Relaxed structures: amorphous In48Al28Mg12Sn12 oxide

A learned potential made each cell by melting and quenching, and DFT then relaxed it at 0 K.

A cell of the glass, with its volume free (Al11In19Mg5O60Sn5), relaxed in r2SCAN+rVV10:
100
Lattice="10.7194 0 0 0 10.7194 0 0 0 10.7194" pbc="T T T"
O 3.775 3.201 0.072
O 4.146 6.244 0.072
O 1.131 2.898 0.192
In 2.438 4.85 0.313
In 10.173 0.061 0.365
Sn 2.411 1.432 0.533
In 10.686 7.127 0.546
O 7.227 7.191 0.485
Al 3.395 7.779 0.528
In 5.228 10.42 0.455
O 8.886 1.9 0.586
O 6.252 1.89 0.77
In 10.066 3.722 0.911
O 9.722 8.818 0.989
O 6.211 4.787 1.107
O 1.962 7.047 1.282
O 7.027 10.261 1.341
O 1.309 0.022 1.498
O 4.147 8.968 1.601
O 9.71 5.744 1.745
Al 7.679 1.162 1.761
In 4.976 3.269 1.866
Sn 7.691 5.931 1.983
O 3.448 1.695 2.233
In 8.246 9.079 2.449
O 9.156 0.286 2.516
O 2.71 4.517 2.499
O 0.047 3.041 2.853
O 6.168 6.812 2.955
O 8.212 4.403 3.216
Mg 4.987 8.442 3.309
In 1.839 9.938 3.303
O 7.071 1.678 3.45
In 2.046 6.29 3.475
In 2.137 2.757 3.599
O 8.659 7.452 3.597
O 0.876 8.139 3.608
O 5.594 4.061 3.785
Al 9.894 4.192 3.869
Mg 9.817 1.251 4.076
O 6.647 9.419 4.084
Al 7.264 3.318 4.225
O 0.057 5.627 4.208
Al 5.428 5.815 4.205
O 3.96 6.823 4.181
Al 10.25 7.295 4.353
O 1.018 0.811 4.45
O 3.5 9.468 4.482
Al 6.999 0.333 4.705
O 3.649 1.915 4.861
O 9.132 2.997 4.939
O 8.618 0.252 5.362
O 1.383 3.256 5.557
O 6.451 6.379 5.552
In 7.613 8.092 5.555
Mg 3.873 0.148 5.772
O 1.802 6.586 5.79
O 5.774 0.705 5.881
O 6.823 3.296 5.93
O 9.705 7.926 5.904
In 3.27 7.994 6.023
Al 1.232 1.547 6.069
Sn 4.961 2.672 6.102
O 4.304 4.535 6.38
In 2.185 4.769 6.786
In 8.726 2.98 6.986
O 2.479 0.853 7.061
O 10.523 1.472 7.085
O 7.449 9.202 7.319
In 5.982 5.561 7.401
In 0.306 7.412 7.384
O 1.615 8.946 7.369
O 4.297 9.669 7.43
In 9.041 10.691 7.422
O 0.279 5.371 7.546
O 4.282 7.012 7.473
O 8.075 4.959 7.614
Mg 6.012 0.208 7.852
O 4.889 2.039 8.021
O 7.61 1.517 8.178
O 2.534 3.667 8.557
Al 4.862 8.282 8.596
Sn 2.586 10.234 8.577
Mg 0.827 2.436 8.839
O 9.769 3.191 8.859
Sn 9.569 5.196 8.947
O 6.203 7.015 8.996
Al 4.208 3.276 9.057
O 5.641 4.384 9.219
O 9.668 7.243 9.163
O 5.951 9.568 9.431
O 9.223 10.039 9.361
In 7.837 8.441 9.517
O 1.16 0.583 9.639
O 3.34 8.577 9.669
In 7.437 2.81 9.871
O 3.726 0.556 10.038
O 0.523 5.329 10.339
Al 5.881 5.881 10.43
O 8.387 4.595 10.525

A cell of the glass, with its volume free (Al11In19Mg5O60Sn5), relaxed in r2SCAN+rVV10:
100
Lattice="10.7917 0 0 0 10.7917 0 0 0 10.7917" pbc="T T T"
O 9.351 10.191 0.021
O 6.517 6.605 0.171
Mg 7.163 4.371 0.369
Al 0.248 5.242 0.397
O 0.132 3.451 0.523
O 8.06 2.632 0.575
In 4.045 2.753 0.551
O 4.977 0.921 0.697
O 10.445 6.945 0.666
O 3.697 9.412 0.681
O 1.907 1.193 0.764
Sn 4.999 7.822 0.826
In 8.404 7.178 0.861
O 5.346 4.236 1.124
Sn 1.879 9.97 1.532
Al 9.402 10.139 1.721
O 2.701 3.451 1.927
O 8.119 5.325 1.919
Sn 0.937 2.48 2.06
O 1.047 5.566 2.062
Al 4.804 10.602 2.097
Al 8.254 2.149 2.232
O 5.753 9.039 2.281
O 0.146 0.074 2.357
Al 0.174 7.159 2.371
O 9.295 8.48 2.389
O 8.237 0.402 2.496
O 4.609 6.589 2.544
O 1.466 8.326 2.687
O 3.168 10.692 2.833
O 9.814 2.76 2.909
In 2.957 5.24 2.884
In 6.151 4.86 2.976
O 7.135 2.936 3.334
O 5.508 0.521 3.602
In 9.17 4.64 3.768
O 10.283 6.515 3.926
Mg 5.42 7.843 3.921
O 1.46 2.115 3.986
O 4.517 4.036 4.181
In 7.326 10.349 4.165
In 0.252 0.343 4.432
Mg 2.164 8.248 4.535
O 7.396 5.329 4.61
Mg 3.644 10.707 4.674
In 5.774 2.312 4.822
O 2.361 6.011 4.811
O 7.153 8.352 4.789
O 4.027 8.802 4.902
In 9.294 8.06 4.959
O 9.347 10.137 5.132
O 0.002 4.391 5.208
O 1.833 10.199 5.366
Al 0.896 2.921 5.472
Al 0.68 6.026 5.542
O 0.593 7.853 5.748
O 7.194 0.96 5.826
O 5.097 6.657 5.776
O 10.623 1.656 6.016
In 3.936 4.909 6.004
O 4.628 0.789 6.06
Mg 7.031 6.471 6.113
O 2.347 3.201 6.519
Al 4.447 8.153 6.478
O 8.88 6.856 6.62
O 5.463 3.328 6.806
Al 6.121 0.1 7.019
In 9.141 0.744 7.084
In 1.289 9.343 7.183
O 0.9 5.653 7.384
O 2.972 8.045 7.433
O 5.435 9.276 7.397
In 3.727 1.875 7.532
O 7.694 10.191 7.764
O 6.537 6.767 8.04
O 8.252 2.379 8.121
O 3.542 5.311 8.05
Al 6.538 2.766 8.172
In 9.832 6.377 8.332
O 10.6 10.363 8.294
O 5.67 1.176 8.445
O 2.869 0.065 8.457
In 1.668 3.918 8.504
O 0.284 2.375 8.734
Sn 7.091 8.551 8.652
Sn 2.288 6.804 8.837
O 0.555 7.896 8.774
In 5.281 5.653 9.26
O 3.187 2.7 9.397
O 6.406 3.985 9.387
O 8.839 7.984 9.511
In 1.253 0.786 9.608
Al 10.314 9.171 9.742
In 9.383 2.921 9.833
In 4.54 10.558 9.776
O 9.516 5.053 9.89
O 1.559 5.372 10.01
O 3.874 6.947 10.159
O 5.961 9.102 10.176
O 1.105 9.611 10.537

A cell of the glass, with its volume free (Al11In19Mg4O59Sn5), relaxed in r2SCAN+rVV10:
98
Lattice="10.7542 0 0 0 10.7542 0 0 0 10.7542" pbc="T T T"
Mg 4.454 9.884 0.02
In 5.975 4.908 0.178
O 3.081 0.599 0.265
O 10.219 4.115 0.392
In 0.375 7.842 0.41
Sn 7.745 8.346 0.352
In 3.219 6.529 0.544
O 0.241 1.179 0.683
Al 3.36 2.311 0.659
O 3.33 8.537 0.863
O 6.086 9.331 0.94
O 7.085 6.598 1.226
O 7.292 3.84 1.299
In 8.835 5.31 1.429
O 8.026 1.241 1.676
In 0.665 3 1.682
O 4.562 5.578 1.788
O 1.977 5.378 1.96
O 8.708 9.075 2.033
O 0.784 8.913 2.103
Al 6.903 2.444 2.285
O 2.798 2.869 2.252
O 10.157 6.855 2.313
O 5.545 1.259 2.523
In 7.018 10.329 2.525
Al 3.435 4.516 2.826
Mg 5.644 6.983 2.821
In 2.719 9.133 2.756
O 10.014 4.39 2.965
Al 10.053 8.565 3.144
O 0.104 2.029 3.426
Sn 0.692 5.702 3.449
O 2.571 0.276 3.538
O 4.833 3.682 3.529
O 3.721 7.559 3.646
O 7.573 2.951 3.859
O 6.229 8.587 3.862
In 4.121 1.658 4.062
O 6.649 5.784 4.148
O 10.577 9.997 4.218
O 2.518 4.927 4.451
O 7.263 0.148 4.587
In 9.504 3.132 4.58
O 0.945 7.318 4.607
Sn 0.993 0.804 4.672
O 9.052 8.038 4.73
Sn 6.25 3.996 4.91
Al 5.986 9.8 5.106
O 0.038 4.716 5.45
In 2.937 6.997 5.434
In 8.961 10.235 5.43
O 4.508 10.626 5.366
O 2.062 2.399 5.485
In 7.175 7.22 5.511
O 5.182 2.514 5.733
O 9.843 1.507 5.91
Al 1.723 4.185 6.014
In 10.236 6.814 6.076
O 7.641 3.77 6.499
O 1.618 10.543 6.508
O 6.496 8.938 6.566
O 5.833 5.956 6.845
O 2.07 5.794 6.931
O 8.479 6.629 7.086
O 3.594 8.042 7.075
In 3.766 10.076 7.223
Mg 8.483 2.045 7.307
Mg 2.048 1.666 7.351
Al 5.389 1.967 7.382
O 9.21 9.969 7.449
O 0.52 7.945 7.572
O 6.838 1.031 7.653
Al 6.726 4.685 7.732
O 1.799 3.549 7.788
O 3.863 1.297 7.929
Sn 0.34 9.897 8.024
O 5.425 3.56 8.149
Al 1.154 6.464 8.315
In 5.209 7.4 8.285
In 7.178 9.857 8.384
O 10.378 5.544 8.459
O 0.996 0.919 8.79
Al 8.687 6.401 8.852
O 4.992 9.485 8.915
O 9.287 2.342 9.011
In 3.563 3.891 9.037
O 7.483 5.121 9.249
O 7.18 7.767 9.153
In 0.163 3.602 9.273
O 4.444 5.866 9.633
O 0.871 9.484 9.945
O 1.642 6.621 9.974
O 8.374 10.061 10.089
Al 1.413 0.38 10.442
O 2.059 3.155 10.418
O 9.32 7.145 10.4
In 9.047 1.187 10.698
O 4.7 3.187 10.745

A cell of the glass, with its volume free (Al11In19Mg5O58Sn4), relaxed in r2SCAN+rVV10:
97
Lattice="10.6707 0 0 0 10.6707 0 0 0 10.6707" pbc="T T T"
O 0.266 2.623 0.012
O 1.618 0.172 0.143
Al 4.204 7.823 0.167
O 9.45 0.511 0.27
Al 1.493 6.598 0.524
In 9.539 9.064 0.509
O 5.132 1.138 0.58
O 8.139 4.58 0.585
O 1.034 8.272 0.693
O 3.179 6.501 0.911
Al 0.28 0.999 1.077
O 8.456 7.415 1.113
O 3.908 9.278 1.173
O 5.608 7.013 1.294
O 6.674 10.015 1.35
In 1.837 3.557 1.475
O 0.609 5.334 1.457
O 5.535 3.982 1.762
Mg 2.059 9.565 1.885
Al 4.947 10.511 1.947
O 0.095 10.141 2.244
Mg 7.49 3.562 2.261
O 1.123 1.876 2.366
In 6.946 8.158 2.424
In 4.446 5.76 2.461
O 9.356 3.577 2.865
O 3.115 4.213 2.978
O 3.892 0.892 3.095
O 6.69 1.835 3.301
In 10.129 5.348 3.321
In 4.812 2.774 3.41
O 5.561 9.495 3.476
O 8.369 9.101 3.689
Al 9.862 10.1 3.731
O 5.948 6.726 3.911
O 10.457 7.205 3.9
O 2.689 9.279 3.9
Mg 7.138 10.667 3.888
O 9.101 0.96 4.022
In 0.02 2.356 4.053
O 6.96 4.124 4.21
O 3.098 6.446 4.39
Al 3.015 0.292 4.534
O 0.878 4.288 4.52
In 4.543 8.191 4.737
Al 2.613 4.655 4.762
In 1.449 7.875 4.848
O 1.55 1.151 5.042
Al 6.746 5.611 5.052
Mg 9.094 8.019 5.125
Sn 7.643 2.406 5.167
O 3.912 3.447 5.195
O 10.658 9.479 5.205
O 8.311 6.192 5.563
O 6.978 0.58 5.733
O 9.471 2.899 5.779
O 3.959 10.628 5.995
O 5.667 5.457 6.409
In 0.626 0.328 6.702
O 2.177 4.74 6.659
O 5.125 8.143 6.726
O 6.52 2.96 6.841
O 2.138 7.979 6.798
In 0.155 3.928 6.92
O 8.835 8.248 7.023
In 5.518 1.065 7.093
In 4.283 4.009 7.181
O 10.57 6.017 7.211
Al 8.879 6.527 7.23
O 9.453 0.31 7.653
In 3.698 9.313 7.741
O 0.807 2.174 7.892
Sn 1.884 6.37 7.937
Sn 5.608 6.634 7.992
O 4.164 2.287 8.32
O 3.775 5.814 8.325
Al 9.098 9.386 8.267
O 1.975 10.434 8.287
O 7.646 6.15 8.416
Mg 7.341 3.727 8.481
O 9.317 3.793 8.587
O 5.285 10.399 8.66
In 9.487 1.724 9.18
O 10.52 8.904 9.211
In 2.313 1.699 9.287
O 5.874 4.648 9.398
O 7.29 1.875 9.455
O 2.89 8.227 9.47
O 7.93 9.423 9.561
O 1 5.833 9.667
O 5.575 7.665 9.652
Al 1.476 9.339 9.767
Sn 6.584 0.107 10.154
In 5.068 3.094 10.497
O 3.003 3.211 10.545
In 10.023 4.535 10.453
In 7.062 6.223 10.586

A cell of the glass, with its volume free (Al11In19Mg5O60Sn5), relaxed in r2SCAN+rVV10:
100
Lattice="10.6878 0 0 0 10.6878 0 0 0 10.6878" pbc="T T T"
O 0.645 10.003 0.14
In 6.355 2.259 0.237
O 0.699 1.822 0.319
Sn 3.771 4.926 0.472
O 8.093 8.176 0.582
O 10.633 4.68 0.713
In 6.82 9.79 0.719
O 7.973 5.362 0.811
O 4.967 6.514 0.927
O 2.88 0.583 1.051
O 4.828 3.392 1.225
Mg 4.038 9.716 1.234
O 8.041 2.637 1.381
O 8.809 10.58 1.4
O 2.646 8.343 1.488
O 5.692 0.685 1.662
O 0.209 7.374 1.67
O 2.322 5.496 1.758
In 6.944 6.924 1.762
Mg 9.503 8.778 1.946
In 1.044 0.731 2.151
Al 0.576 5.675 2.231
In 4.108 1.819 2.431
Sn 8.134 4.276 2.527
O 5.748 8.646 2.46
In 4.038 7.159 2.782
In 8.41 1.224 2.943
Al 1.451 8.253 2.891
O 0.385 9.636 3.106
O 9.88 4.992 3.22
O 6.76 5.467 3.316
O 8.329 8.064 3.478
O 10.409 1.473 3.615
O 2.49 1.31 3.66
O 3.989 5.521 3.948
O 0.9 6.805 3.947
O 2.903 8.612 3.913
O 8.183 3.002 4.067
O 4.942 2.632 4.211
Sn 6.659 9.032 4.317
O 7.579 0.184 4.548
O 1.448 3.97 4.536
In 10.203 3.32 4.672
O 5.048 10.346 4.748
Mg 0.465 10.671 4.871
In 5.593 4.693 5.035
In 9.694 7.391 5.003
O 5.292 7.773 5.103
In 2.934 2.655 5.23
In 2.33 5.745 5.221
Sn 5.854 1.355 5.561
Sn 3.674 9.084 5.694
O 10.265 9.171 5.861
O 6.593 3.123 6.211
O 7.536 8.544 6.189
O 3.706 4.354 6.301
O 2.079 10.298 6.339
O 2.849 7.393 6.431
O 10.272 0.838 6.503
Mg 8.538 10.285 6.459
O 6.238 5.863 6.605
O 4.153 1.327 6.671
O 9.795 3.478 6.703
O 9.469 6.391 6.793
Al 6.106 7.624 6.812
O 1.846 2.453 7.103
O 6.882 0.575 7.16
O 1.256 5.609 7.363
O 4.859 8.884 7.426
Al 0.299 9.931 7.418
Al 2.638 0.878 7.525
Al 0.077 2.162 7.712
Al 10.184 4.961 7.686
In 7.808 2.479 7.755
Al 1.923 7.192 7.888
In 2.779 4.224 8.142
O 0.986 8.568 8.294
O 9.291 9.714 8.334
In 8.78 7.698 8.371
In 6.501 5.13 8.506
O 1.006 0.641 8.551
O 6.678 7.325 8.624
In 5.389 10.539 8.635
O 0.388 3.745 8.811
O 8.666 4.896 8.83
O 9.367 1.888 8.872
O 3.396 0.535 9.104
O 6.364 3.155 9.097
O 4.519 5.284 9.251
O 2.699 7 9.478
Mg 4.696 7.411 9.644
O 10.149 6.814 9.694
O 7.055 0.511 9.874
In 9.469 0.27 10.077
Al 1.886 0.562 10.181
O 2.557 3.672 10.17
O 5.068 9.217 10.338
Al 9.341 5.427 10.401
Al 0.82 3.477 10.471
In 1.143 7.964 10.502

A cell of the glass, with its volume free (Al11In19Mg5O60Sn5), relaxed in r2SCAN+rVV10:
100
Lattice="10.7075 0 0 0 10.7075 0 0 0 10.7075" pbc="T T T"
Sn 2.231 1.276 0.34
In 10.576 9.547 0.283
O 4.086 0.529 0.404
O 3.347 5.271 0.402
O 6.828 0.526 0.61
O 2.892 7.988 0.634
O 5.42 8.478 0.649
O 7.521 3.449 0.682
O 5.862 5.867 0.658
O 8.62 8.908 0.766
Al 4.254 6.814 0.932
In 8.787 1.657 1.08
Al 5.825 4.056 1.146
O 8.961 5.743 1.109
Al 10.669 6.221 1.061
In 7.42 7.204 1.172
O 1.449 10.484 1.46
O 0.141 7.907 1.712
Mg 5.274 10.246 1.823
O 1.593 2.454 1.872
O 4.332 3.288 1.914
Sn 2.629 4.533 2.14
Al 8.308 4.439 2.174
O 0.766 5.262 2.34
O 9.755 0.332 2.486
In 2.071 8.493 2.506
O 3.723 6.323 2.603
Mg 9.129 9.14 2.678
O 6.584 4.376 2.756
O 8.998 2.96 2.878
O 7.275 8.329 2.917
O 5.51 0.906 3.211
Sn 0.849 1.026 3.278
O 3.949 9.013 3.453
O 8.537 5.74 3.647
Sn 4.316 2.429 3.743
O 2.795 1.167 4.029
In 10.58 6.089 4.006
O 2.873 3.938 4.059
O 1.152 9.926 4.135
O 1.564 7.399 4.323
O 9.661 8.146 4.316
Al 6.609 4.612 4.48
In 4.174 7.078 4.47
Mg 6.611 0.2 4.601
Al 8.86 2.487 4.566
Sn 7.701 7.455 4.683
O 6.064 6.244 4.803
O 10.518 1.874 4.903
O 5.431 3.388 5.118
Al 0.473 8.62 5.077
In 3.483 10.183 5.12
O 7.849 1.359 5.446
O 7.981 3.863 5.361
O 7.135 9.231 5.375
O 0.123 4.823 5.552
O 5.169 0.498 6.023
In 2.101 4.457 6.004
O 3.351 6.072 6.069
O 4.515 8.366 6.335
O 8.218 6.801 6.498
Al 0.186 1.891 6.67
O 1.833 2.491 6.676
In 6.507 2.45 6.759
In 9.121 4.887 6.821
O 0.285 8.477 6.769
O 2.331 10.373 6.797
In 6.094 9.583 7.073
Al 3.725 7.159 7.388
O 10.546 0.389 7.563
O 9.933 3.021 7.672
In 3.038 1.299 7.822
Al 1.135 9.594 7.927
O 7.365 4.266 8.043
In 9.188 7.827 8.04
O 4.739 2.385 8.059
O 2.021 4.999 8.117
O 8.069 9.686 8.168
O 10.067 5.913 8.347
O 2.598 8.115 8.364
Al 9.007 0.494 8.465
O 7.545 1.59 8.545
O 4.602 6.238 8.616
Mg 1.135 6.807 8.849
O 5.346 10.103 8.947
In 6.472 5.69 9.181
O 0.156 8.627 9.202
In 0.46 4.047 9.283
In 3.634 4.344 9.257
Mg 8.354 3.24 9.412
O 2.061 10.655 9.366
O 7.542 7.394 9.528
O 2.288 2.659 9.62
In 5.673 1.551 9.863
In 3.659 9.255 9.923
In 7.117 9.479 10.132
O 9.481 0.408 10.159
O 5.387 3.635 10.151
O 0.865 5.763 10.429
O 9.934 3.026 10.539
